Relaxed structures from a DFT study of Mg on W's site in W (Im-3m)

They can include metastable forms and reference structures, such as a clean host or a free molecule. Learned potentials proposed many of the starting structures, and made any amorphous part.

A periodic cell (MgW127), relaxed in PBEsol:
128
Lattice="0 12.6175 0 12.6175 0 0 0 0 -12.6175" pbc="T T T"
W 0 0 -12.588
W 1.602 1.601 -11.066
W 11.017 1.601 -11.066
W 1.602 11.016 -11.066
W 11.017 11.016 -11.066
W 4.738 1.576 -11.041
W 7.881 1.576 -11.041
W 1.577 4.738 -11.041
W 4.731 4.731 -11.042
W 7.887 4.731 -11.042
W 11.042 4.738 -11.041
W 1.577 7.88 -11.041
W 4.731 7.887 -11.042
W 7.887 7.887 -11.042
W 11.042 7.88 -11.041
W 4.738 11.042 -11.041
W 7.881 11.042 -11.041
Mg 0.001 0.001 -9.464
W 3.124 0 -9.465
W 6.309 0 -9.465
W 9.495 0 -9.465
W 0.001 3.124 -9.465
W 3.158 3.158 -9.465
W 6.309 3.154 -9.465
W 9.461 3.157 -9.465
W 0.001 6.309 -9.465
W 3.154 6.309 -9.465
W 6.309 6.309 -9.465
W 9.465 6.309 -9.465
W 0.001 9.495 -9.466
W 3.158 9.46 -9.465
W 6.309 9.464 -9.465
W 9.461 9.461 -9.465
W 1.602 1.602 -7.863
W 4.738 1.577 -7.889
W 7.881 1.576 -7.889
W 11.017 1.602 -7.864
W 1.577 4.738 -7.889
W 4.731 4.731 -7.888
W 7.887 4.731 -7.888
W 11.042 4.738 -7.889
W 1.577 7.881 -7.889
W 4.731 7.887 -7.888
W 7.887 7.887 -7.888
W 11.042 7.881 -7.889
W 1.602 11.016 -7.864
W 4.738 11.042 -7.889
W 7.881 11.042 -7.889
W 11.017 11.017 -7.864
W 0 0 -6.342
W 3.158 0.001 -6.308
W 6.309 0 -6.311
W 9.461 0 -6.308
W 0.001 3.158 -6.308
W 3.155 3.155 -6.311
W 6.31 3.155 -6.31
W 9.464 3.155 -6.311
W 0 6.309 -6.311
W 3.155 6.309 -6.31
W 6.309 6.309 -6.306
W 9.463 6.309 -6.31
W 0 9.46 -6.308
W 3.155 9.464 -6.311
W 6.309 9.463 -6.31
W 9.464 9.464 -6.311
W 1.576 1.577 -4.728
W 4.731 1.577 -4.734
W 7.887 1.577 -4.734
W 11.042 1.576 -4.728
W 1.578 4.731 -4.734
W 4.734 4.734 -4.732
W 7.885 4.733 -4.732
W 11.041 4.731 -4.734
W 1.577 7.887 -4.734
W 4.734 7.885 -4.732
W 7.885 7.885 -4.732
W 11.041 7.887 -4.734
W 1.577 11.042 -4.728
W 4.731 11.041 -4.734
W 7.888 11.041 -4.734
W 11.042 11.042 -4.728
W 0.001 0.001 -3.156
W 3.154 0 -3.156
W 6.309 0 -3.156
W 9.465 0 -3.156
W 0.001 3.154 -3.156
W 3.155 3.155 -3.156
W 6.309 3.16 -3.156
W 9.463 3.155 -3.156
W 0.001 6.309 -3.156
W 3.16 6.309 -3.156
W 6.309 6.309 -3.156
W 9.459 6.309 -3.156
W 0 9.464 -3.157
W 3.155 9.463 -3.156
W 6.309 9.459 -3.156
W 9.463 9.463 -3.156
W 1.577 1.576 -1.585
W 4.731 1.577 -1.578
W 7.887 1.577 -1.578
W 11.042 1.576 -1.585
W 1.577 4.731 -1.578
W 4.734 4.733 -1.58
W 7.885 4.733 -1.581
W 11.041 4.731 -1.578
W 1.577 7.887 -1.578
W 4.734 7.885 -1.581
W 7.885 7.885 -1.58
W 11.042 7.887 -1.578
W 1.577 11.042 -1.585
W 4.731 11.041 -1.578
W 7.887 11.041 -1.578
W 11.042 11.042 -1.585
W 3.158 0 -0.005
W 6.309 0 -0.001
W 9.461 0 -0.005
W 0.001 3.157 -0.005
W 3.155 3.154 -0.001
W 6.309 3.155 -0.002
W 9.464 3.154 -0.001
W 0.001 6.309 -0.001
W 3.155 6.309 -0.003
W 6.309 6.309 -0.007
W 9.463 6.309 -0.002
W 0.001 9.46 -0.005
W 3.155 9.464 -0.002
W 6.309 9.463 -0.003
W 9.464 9.464 -0.002
